Relaxed structures from a DFT study of TiCl4 adsorbed on bare hexagonal La2O3(0001)

They can include metastable forms and reference structures, such as a clean host or a free molecule. Learned potentials proposed many of the starting structures, and made any amorphous part.

A slab (Cl4La36O54Ti), relaxed in r2SCAN+rVV10 with the first 45 atoms held:
95
Lattice="11.7859 0 0 -5.893 10.2069 0 0 0 31" pbc="T T F"
O 1.963 1.134 5
O 5.891 1.134 5
O 9.82 1.134 5
O -0.001 4.536 5
O 3.927 4.536 5
O 7.856 4.536 5
O -1.966 7.938 5
O 1.963 7.938 5
O 5.891 7.938 5
La -0.001 2.267 5.603
La 3.928 2.267 5.603
La 7.856 2.267 5.603
La -1.965 5.67 5.603
La 1.963 5.67 5.603
La 5.892 5.67 5.603
La -3.93 9.072 5.603
La -0.001 9.072 5.603
La 3.928 9.072 5.603
O 3.926 0 7.106
O 7.855 0 7.106
O 11.784 0 7.106
O 1.962 3.402 7.106
O 5.891 3.402 7.106
O 9.819 3.402 7.106
O -0.002 6.805 7.106
O 3.926 6.805 7.106
O 7.855 6.805 7.106
La 1.96 1.131 8.585
La 5.888 1.131 8.585
La 9.817 1.131 8.585
La -0.005 4.533 8.585
La 3.924 4.533 8.585
La 7.853 4.533 8.585
La -1.969 7.936 8.585
La 1.96 7.936 8.585
La 5.888 7.936 8.585
O -0.004 2.265 9.241
O 3.924 2.265 9.241
O 7.853 2.265 9.241
O -1.968 5.668 9.241
O 1.96 5.668 9.241
O 5.889 5.668 9.241
O -3.933 9.07 9.241
O -0.004 9.07 9.241
O 3.924 9.07 9.241
O 9.765 1.145 10.981
O 5.915 1.159 10.995
O 7.854 4.499 10.999
O 0.019 4.573 11.033
O 1.968 7.906 11.018
O 1.989 1.096 11.072
O 3.916 4.541 11.051
O -2.006 7.949 11.075
O 5.897 7.933 11.096
La -0.021 2.259 11.695
La 3.948 2.253 11.686
La 7.855 2.262 11.684
La 5.919 5.639 11.665
La -1.98 5.652 11.678
La 1.962 5.672 11.676
La -3.949 9.072 11.743
La 0.007 9.087 11.704
La 3.907 9.11 11.675
O 11.537 0.166 13.068
O -1.866 3.405 13.135
O 7.883 6.572 13.116
O 4.24 0.074 13.237
O 1.934 3.33 13.195
O 5.869 3.384 13.167
O 3.913 6.841 13.22
O 1.887 10.07 13.227
O -0.065 6.969 13.27
O -3.999 9.07 14.448
La 3.925 4.558 14.648
La -2.031 7.849 14.608
La 5.816 7.872 14.553
La 9.885 1.127 14.689
La 2.005 1.21 14.715
La 5.878 1.258 14.693
La -0.014 4.511 14.705
La 7.846 4.545 14.654
La 2.082 7.908 14.701
O 7.9 2.28 15.104
O 3.932 2.36 15.246
O -1.99 5.649 15.217
O 1.956 5.658 15.184
O 4.001 9.062 15.241
O 5.882 5.673 15.266
O 0.04 2.27 15.356
O 0.014 9.012 15.668
Cl -2.523 9.693 17.101
Ti -0.138 9.073 17.392
Cl 2.035 8.451 17.811
Cl 6.135 1.071 17.863
Cl -0.934 7.066 18.064

A slab (Cl4La36O54Ti), relaxed in r2SCAN+rVV10 with the first 45 atoms held:
95
Lattice="11.7859 0 0 -5.893 10.2069 0 0 0 31" pbc="T T F"
O 1.963 1.134 5
O 5.891 1.134 5
O 9.82 1.134 5
O -0.001 4.536 5
O 3.927 4.536 5
O 7.856 4.536 5
O -1.966 7.938 5
O 1.963 7.938 5
O 5.891 7.938 5
La -0.001 2.267 5.603
La 3.928 2.267 5.603
La 7.856 2.267 5.603
La -1.965 5.67 5.603
La 1.963 5.67 5.603
La 5.892 5.67 5.603
La -3.93 9.072 5.603
La -0.001 9.072 5.603
La 3.928 9.072 5.603
O 3.926 0 7.106
O 7.855 0 7.106
O 11.784 0 7.106
O 1.962 3.402 7.106
O 5.891 3.402 7.106
O 9.819 3.402 7.106
O -0.002 6.805 7.106
O 3.926 6.805 7.106
O 7.855 6.805 7.106
La 1.96 1.131 8.585
La 5.888 1.131 8.585
La 9.817 1.131 8.585
La -0.005 4.533 8.585
La 3.924 4.533 8.585
La 7.853 4.533 8.585
La -1.969 7.936 8.585
La 1.96 7.936 8.585
La 5.888 7.936 8.585
O -0.004 2.265 9.241
O 3.924 2.265 9.241
O 7.853 2.265 9.241
O -1.968 5.668 9.241
O 1.96 5.668 9.241
O 5.889 5.668 9.241
O -3.933 9.07 9.241
O -0.004 9.07 9.241
O 3.924 9.07 9.241
O 1.959 1.096 10.999
O 9.794 1.171 11.033
O 7.845 4.504 11.017
O 5.941 7.95 10.981
O -1.996 7.963 10.995
O 5.897 1.138 11.051
O 0.032 4.546 11.076
O 3.916 4.531 11.095
O 1.931 7.901 11.073
La 0.007 2.249 11.678
La 3.894 2.237 11.665
La 7.851 2.269 11.676
La -1.981 5.685 11.704
La 1.976 5.67 11.743
La 5.906 5.708 11.674
La -3.936 9.067 11.684
La -0.028 9.057 11.686
La 3.941 9.064 11.695
O 11.679 0.002 13.134
O 1.931 3.17 13.117
O 4.168 6.971 13.067
O 5.899 3.439 13.22
O 7.926 6.668 13.227
O -0.32 6.878 13.238
O 1.986 10.135 13.195
O -1.949 10.189 13.168
O -1.91 3.566 13.27
O 2.026 5.668 14.448
La 5.888 1.155 14.649
La 0.058 4.446 14.608
La 3.996 4.47 14.553
La 1.968 1.143 14.654
La 9.826 1.109 14.704
La 7.731 4.505 14.701
La 5.82 7.932 14.689
La 1.915 8.015 14.714
La -1.959 8.063 14.693
O -3.98 9.085 15.104
O 0.017 2.246 15.214
O 7.856 2.255 15.185
O 5.811 5.659 15.241
O -0.012 9.164 15.247
O 3.93 2.271 15.267
O 3.88 9.074 15.356
O -1.987 5.611 15.667
Cl 0.551 6.289 17.103
Ti -1.834 5.67 17.39
Cl 7.78 5.049 17.812
Cl -2.213 7.875 17.862
Cl -1.039 3.659 18.051

A slab (Cl4La36O54Ti), relaxed in r2SCAN+rVV10 with the first 45 atoms held:
95
Lattice="11.7859 0 0 -5.893 10.2069 0 0 0 31" pbc="T T F"
O 1.963 1.134 5
O 5.891 1.134 5
O 9.82 1.134 5
O -0.001 4.536 5
O 3.927 4.536 5
O 7.856 4.536 5
O -1.966 7.938 5
O 1.963 7.938 5
O 5.891 7.938 5
La -0.001 2.267 5.603
La 3.928 2.267 5.603
La 7.856 2.267 5.603
La -1.965 5.67 5.603
La 1.963 5.67 5.603
La 5.892 5.67 5.603
La -3.93 9.072 5.603
La -0.001 9.072 5.603
La 3.928 9.072 5.603
O 3.926 0 7.106
O 7.855 0 7.106
O 11.784 0 7.106
O 1.962 3.402 7.106
O 5.891 3.402 7.106
O 9.819 3.402 7.106
O -0.002 6.805 7.106
O 3.926 6.805 7.106
O 7.855 6.805 7.106
La 1.96 1.131 8.585
La 5.888 1.131 8.585
La 9.817 1.131 8.585
La -0.005 4.533 8.585
La 3.924 4.533 8.585
La 7.853 4.533 8.585
La -1.969 7.936 8.585
La 1.96 7.936 8.585
La 5.888 7.936 8.585
O -0.004 2.265 9.241
O 3.924 2.265 9.241
O 7.853 2.265 9.241
O -1.968 5.668 9.241
O 1.96 5.668 9.241
O 5.889 5.668 9.241
O -3.933 9.07 9.241
O -0.004 9.07 9.241
O 3.924 9.07 9.241
O 1.956 1.135 11.047
O 5.899 1.126 11.036
O 9.819 1.171 11.013
O 0.01 4.526 11
O 3.917 4.535 11.045
O 7.829 4.519 11.034
O 1.927 7.913 11.014
O 5.928 7.914 11.039
O -1.969 7.964 11.035
La -0.017 2.275 11.674
La 3.935 2.259 11.659
La 7.861 2.254 11.687
La -1.966 5.666 11.7
La 1.945 5.672 11.674
La 5.885 5.666 11.694
La -3.934 9.074 11.694
La 0.01 9.068 11.686
La 3.926 9.069 11.691
O 3.943 0.021 13.13
O 11.691 0.01 13.128
O 5.875 3.375 13.129
O 3.873 6.872 13.129
O 2.082 10.131 13.075
O 1.916 3.424 13.192
O -1.936 3.566 13.226
O -3.806 6.725 13.24
O -0.135 6.693 13.227
La 1.955 1.179 14.608
La 5.847 1.154 14.585
La 3.881 4.514 14.611
La 7.75 4.451 14.635
La -1.948 8.065 14.636
La 9.848 1.073 14.663
La 0.077 4.485 14.702
La 2.024 7.939 14.665
La 5.92 7.916 14.753
O 7.839 2.194 15.016
O 0.049 9.118 15.022
O 5.825 5.619 15.06
O -3.924 9.148 15.052
O 0 2.238 15.208
O 3.912 2.272 15.239
O 1.984 5.677 15.207
O 3.965 9.045 15.336
O -2.009 5.69 15.624
Ti -2.143 5.766 17.347
Cl 7.608 6.954 17.456
Cl 8.39 3.848 17.686
Cl -1.088 7.798 17.689
Cl -0.197 4.629 17.842

A slab (Cl4La36O54Ti), relaxed in r2SCAN+rVV10 with the first 45 atoms held:
95
Lattice="11.7859 0 0 -5.893 10.2069 0 0 0 31" pbc="T T F"
O 1.963 1.134 5
O 5.891 1.134 5
O 9.82 1.134 5
O -0.001 4.536 5
O 3.927 4.536 5
O 7.856 4.536 5
O -1.966 7.938 5
O 1.963 7.938 5
O 5.891 7.938 5
La -0.001 2.267 5.603
La 3.928 2.267 5.603
La 7.856 2.267 5.603
La -1.965 5.67 5.603
La 1.963 5.67 5.603
La 5.892 5.67 5.603
La -3.93 9.072 5.603
La -0.001 9.072 5.603
La 3.928 9.072 5.603
O 3.926 0 7.106
O 7.855 0 7.106
O 11.784 0 7.106
O 1.962 3.402 7.106
O 5.891 3.402 7.106
O 9.819 3.402 7.106
O -0.002 6.805 7.106
O 3.926 6.805 7.106
O 7.855 6.805 7.106
La 1.96 1.131 8.585
La 5.888 1.131 8.585
La 9.817 1.131 8.585
La -0.005 4.533 8.585
La 3.924 4.533 8.585
La 7.853 4.533 8.585
La -1.969 7.936 8.585
La 1.96 7.936 8.585
La 5.888 7.936 8.585
O -0.004 2.265 9.241
O 3.924 2.265 9.241
O 7.853 2.265 9.241
O -1.968 5.668 9.241
O 1.96 5.668 9.241
O 5.889 5.668 9.241
O -3.933 9.07 9.241
O -0.004 9.07 9.241
O 3.924 9.07 9.241
O 5.896 1.101 11.018
O 7.8 4.548 10.982
O 3.951 4.56 10.995
O 5.889 7.901 10.999
O -1.945 7.976 11.033
O 1.923 1.144 11.075
O 9.826 1.128 11.096
O 0.025 4.498 11.072
O 1.952 7.943 11.052
La -0.02 2.268 11.744
La 3.936 2.282 11.704
La 7.836 2.305 11.675
La -1.985 5.662 11.695
La 1.983 5.655 11.686
La 5.891 5.665 11.683
La 3.954 9.041 11.666
La -3.944 9.054 11.678
La -0.003 9.074 11.676
O 9.573 3.569 13.067
O -3.83 6.81 13.136
O 5.92 9.973 13.118
O 7.843 0.037 13.22
O 5.815 3.264 13.228
O 2.275 3.477 13.237
O -0.03 6.731 13.195
O 3.905 6.785 13.168
O 3.862 0.163 13.269
O -0.071 2.265 14.447
La 1.898 1.043 14.608
La 9.745 1.067 14.554
La 1.96 7.959 14.648
La 6.011 1.104 14.702
La 7.921 4.53 14.689
La 0.041 4.612 14.715
La 3.914 4.66 14.693
La -1.979 7.913 14.705
La 5.882 7.948 14.656
O 5.936 5.682 15.104
O 7.931 2.257 15.241
O 1.967 5.762 15.247
O -3.954 9.052 15.223
O -0.008 9.06 15.183
O 3.918 9.075 15.266
O -1.925 5.672 15.356
O 3.941 2.205 15.669
Cl 1.405 2.884 17.101
Ti 3.792 2.268 17.393
Cl 5.967 1.651 17.808
Cl 4.168 4.473 17.862
Cl 3 0.266 18.081
